Relaxed structures from a DFT study of these cases:
- the etch step (*Si)2(*SiF)SiF + F2(g) → (*Si)2SiF2 + *SiF2 (F2 breaking the Si-Si dimer bond) on Si(100)-(2×1), with one F on each dimer atom
- the etch step F2(g) → F (on a further Si and a further Si) + F (on its neighbour Si), with the surface's Si-Si parted (the first reaction of F2 near the Si-Si dimer bond of (*Si)2(*SiF)SiF) on Si(100)-(2×1), with one F on each dimer atom

They can include metastable forms and reference structures, such as a clean host or a free molecule. Learned potentials proposed many of the starting structures, and made any amorphous part.

A slab (F8H16Si56), relaxed in r2SCAN+rVV10 with the first 32 atoms held:
80
Lattice="10.8715 0 0 0 10.8715 0 0 0 25" pbc="T T F"
H 0.806 0.806 6.004
H 6.24 0.804 6
H 1.912 1.912 6.004
H 7.35 1.914 6
H 3.523 3.523 6.004
H 8.957 3.522 6
H 4.63 4.63 6.004
H 10.068 4.632 6
H 0.804 6.24 6
H 6.241 6.241 6.004
H 1.914 7.35 6
H 7.348 7.348 6.004
H 3.522 8.957 6
H 8.959 8.959 6.004
H 4.632 10.068 6
H 10.066 10.066 6.004
Si 0 0 6.927
Si 5.436 0 6.927
Si 2.718 2.718 6.927
Si 8.154 2.718 6.927
Si 0 5.436 6.927
Si 5.436 5.436 6.927
Si 2.718 8.154 6.927
Si 8.154 8.154 6.927
Si 4.077 1.359 8.286
Si 9.513 1.359 8.286
Si 1.359 4.077 8.286
Si 6.795 4.077 8.286
Si 4.077 6.795 8.286
Si 9.513 6.795 8.286
Si 1.359 9.513 8.286
Si 6.795 9.513 8.286
Si 8.134 0.02 9.643
Si 5.455 2.698 9.643
Si 10.852 2.738 9.643
Si 8.173 5.416 9.643
Si 2.698 5.456 9.643
Si 0.02 8.134 9.643
Si 5.416 8.173 9.643
Si 2.738 10.852 9.643
Si 1.359 1.359 10.93
Si 4.077 4.077 10.93
Si 6.794 6.795 10.93
Si 9.512 9.513 10.93
Si 6.795 1.359 11.069
Si 9.513 4.077 11.069
Si 1.359 6.795 11.069
Si 4.077 9.513 11.069
Si 0 0 12.258
Si 2.718 2.718 12.257
Si 5.435 5.436 12.257
Si 8.153 8.154 12.258
Si 5.435 0 12.46
Si 8.153 2.718 12.46
Si 0 5.436 12.46
Si 2.718 8.154 12.46
Si 9.568 1.304 13.727
Si 4.021 1.415 13.727
Si 1.414 4.021 13.727
Si 6.739 4.133 13.727
Si 4.132 6.739 13.727
Si 9.457 6.85 13.727
Si 6.85 9.457 13.727
Si 1.303 9.568 13.727
Si 2.215 0.503 14.931
Si 0.503 2.215 14.931
Si 4.933 3.221 14.93
Si 3.221 4.933 14.93
Si 7.65 5.939 14.931
Si 5.938 7.651 14.93
Si 10.368 8.657 14.931
Si 8.656 10.369 14.93
F 2.605 0.113 16.434
F 0.113 2.604 16.435
F 5.323 2.831 16.434
F 2.831 5.323 16.434
F 8.04 5.549 16.435
F 5.548 8.04 16.434
F 10.757 8.268 16.434
F 8.266 10.759 16.434

A slab (F10H16Si56), relaxed in r2SCAN+rVV10 with the first 32 atoms held:
82
Lattice="10.8715 0 0 0 10.8715 0 0 0 25" pbc="T T F"
H 0.806 0.806 6.004
H 6.24 0.804 6
H 1.912 1.912 6.004
H 7.35 1.914 6
H 3.523 3.523 6.004
H 8.957 3.522 6
H 4.63 4.63 6.004
H 10.068 4.632 6
H 0.804 6.24 6
H 6.241 6.241 6.004
H 1.914 7.35 6
H 7.348 7.348 6.004
H 3.522 8.957 6
H 8.959 8.959 6.004
H 4.632 10.068 6
H 10.066 10.066 6.004
Si 0 0 6.927
Si 5.436 0 6.927
Si 2.718 2.718 6.927
Si 8.154 2.718 6.927
Si 0 5.436 6.927
Si 5.436 5.436 6.927
Si 2.718 8.154 6.927
Si 8.154 8.154 6.927
Si 4.077 1.359 8.286
Si 9.513 1.359 8.286
Si 1.359 4.077 8.286
Si 6.795 4.077 8.286
Si 4.077 6.795 8.286
Si 9.513 6.795 8.286
Si 1.359 9.513 8.286
Si 6.795 9.513 8.286
Si 8.133 0.017 9.643
Si 5.457 2.693 9.643
Si 10.855 2.736 9.643
Si 8.173 5.418 9.641
Si 2.699 5.454 9.641
Si 0.017 8.135 9.643
Si 5.415 8.179 9.643
Si 2.739 10.854 9.643
Si 1.363 1.359 10.935
Si 4.075 4.069 10.927
Si 6.797 6.802 10.926
Si 9.509 9.512 10.935
Si 6.79 1.348 11.073
Si 9.51 4.075 11.063
Si 1.361 6.797 11.063
Si 4.081 9.524 11.073
Si 5.436 5.436 12.237
Si 0 0 12.258
Si 2.726 2.712 12.269
Si 8.146 8.159 12.269
Si 8.154 2.707 12.45
Si 0 5.436 12.447
Si 2.717 8.164 12.45
Si 5.436 0 12.489
Si 9.563 1.298 13.727
Si 1.404 4.021 13.718
Si 6.741 4.13 13.699
Si 4.13 6.742 13.699
Si 9.467 6.85 13.718
Si 1.308 9.574 13.727
Si 4.028 1.425 13.766
Si 6.843 9.447 13.766
Si 2.206 0.509 14.944
Si 0.493 2.22 14.929
Si 4.925 3.276 14.923
Si 3.2 4.958 14.907
Si 7.671 5.913 14.907
Si 5.946 7.596 14.923
Si 10.379 8.651 14.929
Si 8.666 10.362 14.944
F 0.101 2.617 16.43
F 2.818 5.355 16.41
F 8.054 5.516 16.41
F 10.771 8.255 16.43
F 2.555 0.114 16.455
F 5.321 3.029 16.46
F 5.55 7.843 16.46
F 8.317 10.757 16.455
F 5.453 0.704 16.774
F 5.42 10.167 16.774

A slab (F10H16Si56), relaxed in r2SCAN+rVV10 with the first 32 atoms held:
82
Lattice="10.8715 0 0 0 10.8715 0 0 0 25" pbc="T T F"
H 0.806 0.806 6.004
H 6.24 0.804 6
H 1.912 1.912 6.004
H 7.35 1.914 6
H 3.523 3.523 6.004
H 8.957 3.522 6
H 4.63 4.63 6.004
H 10.068 4.632 6
H 0.804 6.24 6
H 6.241 6.241 6.004
H 1.914 7.35 6
H 7.348 7.348 6.004
H 3.522 8.957 6
H 8.959 8.959 6.004
H 4.632 10.068 6
H 10.066 10.066 6.004
Si 0 0 6.927
Si 5.436 0 6.927
Si 2.718 2.718 6.927
Si 8.154 2.718 6.927
Si 0 5.436 6.927
Si 5.436 5.436 6.927
Si 2.718 8.154 6.927
Si 8.154 8.154 6.927
Si 4.077 1.359 8.286
Si 9.513 1.359 8.286
Si 1.359 4.077 8.286
Si 6.795 4.077 8.286
Si 4.077 6.795 8.286
Si 9.513 6.795 8.286
Si 1.359 9.513 8.286
Si 6.795 9.513 8.286
Si 8.132 0.025 9.643
Si 5.456 2.701 9.643
Si 10.851 2.736 9.643
Si 8.175 5.411 9.643
Si 2.701 5.454 9.644
Si 0.019 8.136 9.641
Si 5.417 8.171 9.641
Si 2.735 10.853 9.643
Si 1.355 1.359 10.935
Si 4.081 4.077 10.936
Si 6.793 6.787 10.927
Si 9.515 9.52 10.927
Si 6.799 1.37 11.073
Si 9.508 4.066 11.073
Si 1.357 6.793 11.063
Si 4.079 9.515 11.063
Si 8.154 8.154 12.237
Si 10.863 0.006 12.269
Si 2.718 2.718 12.258
Si 5.445 5.43 12.27
Si 2.718 8.154 12.447
Si 5.435 0.01 12.45
Si 8.153 2.718 12.489
Si 0 5.425 12.45
Si 4.026 1.42 13.728
Si 1.41 4.015 13.727
Si 4.122 6.739 13.717
Si 9.459 6.848 13.699
Si 6.848 9.46 13.698
Si 1.314 9.569 13.717
Si 9.56 1.293 13.766
Si 6.747 4.142 13.767
Si 2.224 0.498 14.93
Si 0.511 2.209 14.944
Si 4.923 3.227 14.944
Si 3.21 4.938 14.929
Si 7.643 5.994 14.924
Si 5.917 7.676 14.906
Si 10.39 8.632 14.906
Si 8.664 10.313 14.923
F 2.616 0.1 16.431
F 2.819 5.335 16.43
F 5.534 8.075 16.409
F 10.773 8.236 16.41
F 0.161 2.605 16.455
F 5.27 2.832 16.456
F 8.04 5.754 16.461
F 8.268 10.555 16.46
F 8.129 2.014 16.783
F 8.161 3.423 16.786

A slab (F10H16Si56), relaxed in r2SCAN+rVV10 with the first 32 atoms held:
82
Lattice="10.8715 0 0 0 10.8715 0 0 0 25" pbc="T T F"
H 0.806 0.806 6.004
H 6.24 0.804 6
H 1.912 1.912 6.004
H 7.35 1.914 6
H 3.523 3.523 6.004
H 8.957 3.522 6
H 4.63 4.63 6.004
H 10.068 4.632 6
H 0.804 6.24 6
H 6.241 6.241 6.004
H 1.914 7.35 6
H 7.348 7.348 6.004
H 3.522 8.957 6
H 8.959 8.959 6.004
H 4.632 10.068 6
H 10.066 10.066 6.004
Si 0 0 6.927
Si 5.436 0 6.927
Si 2.718 2.718 6.927
Si 8.154 2.718 6.927
Si 0 5.436 6.927
Si 5.436 5.436 6.927
Si 2.718 8.154 6.927
Si 8.154 8.154 6.927
Si 4.077 1.359 8.286
Si 9.513 1.359 8.286
Si 1.359 4.077 8.286
Si 6.795 4.077 8.286
Si 4.077 6.795 8.286
Si 9.513 6.795 8.286
Si 1.359 9.513 8.286
Si 6.795 9.513 8.286
Si 8.135 0.018 9.646
Si 5.459 2.695 9.644
Si 10.866 2.731 9.64
Si 8.159 5.422 9.64
Si 2.695 5.459 9.644
Si 0.018 8.135 9.646
Si 5.422 8.159 9.64
Si 2.731 10.866 9.64
Si 4.077 4.077 10.925
Si 9.513 9.513 10.939
Si 1.376 1.376 10.961
Si 9.513 4.077 11.03
Si 6.778 6.778 10.961
Si 4.077 9.513 11.03
Si 6.796 1.358 11.073
Si 1.358 6.796 11.074
Si 0.006 0.006 12.265
Si 2.748 2.748 12.296
Si 5.406 5.406 12.296
Si 8.148 8.148 12.265
Si 8.181 2.728 12.435
Si 10.845 5.425 12.435
Si 2.728 8.18 12.436
Si 5.425 10.845 12.436
Si 9.563 1.302 13.729
Si 4.012 1.371 13.721
Si 1.371 4.012 13.721
Si 6.783 4.141 13.72
Si 4.141 6.782 13.722
Si 9.462 6.852 13.729
Si 6.851 9.462 13.729
Si 1.302 9.563 13.729
Si 2.203 0.487 14.949
Si 0.487 2.203 14.949
Si 7.666 5.949 14.948
Si 5.95 7.666 14.949
Si 10.36 8.665 14.925
Si 8.664 10.361 14.925
Si 5.569 2.586 14.99
Si 2.583 5.569 14.991
F 6.652 1.501 15.456
F 1.498 6.655 15.45
F 4.984 3.173 16.336
F 3.163 4.988 16.341
F 2.61 0.101 16.448
F 0.101 2.61 16.448
F 8.052 5.543 16.447
F 5.544 8.051 16.448
F 10.646 8.379 16.471
F 8.378 10.647 16.471
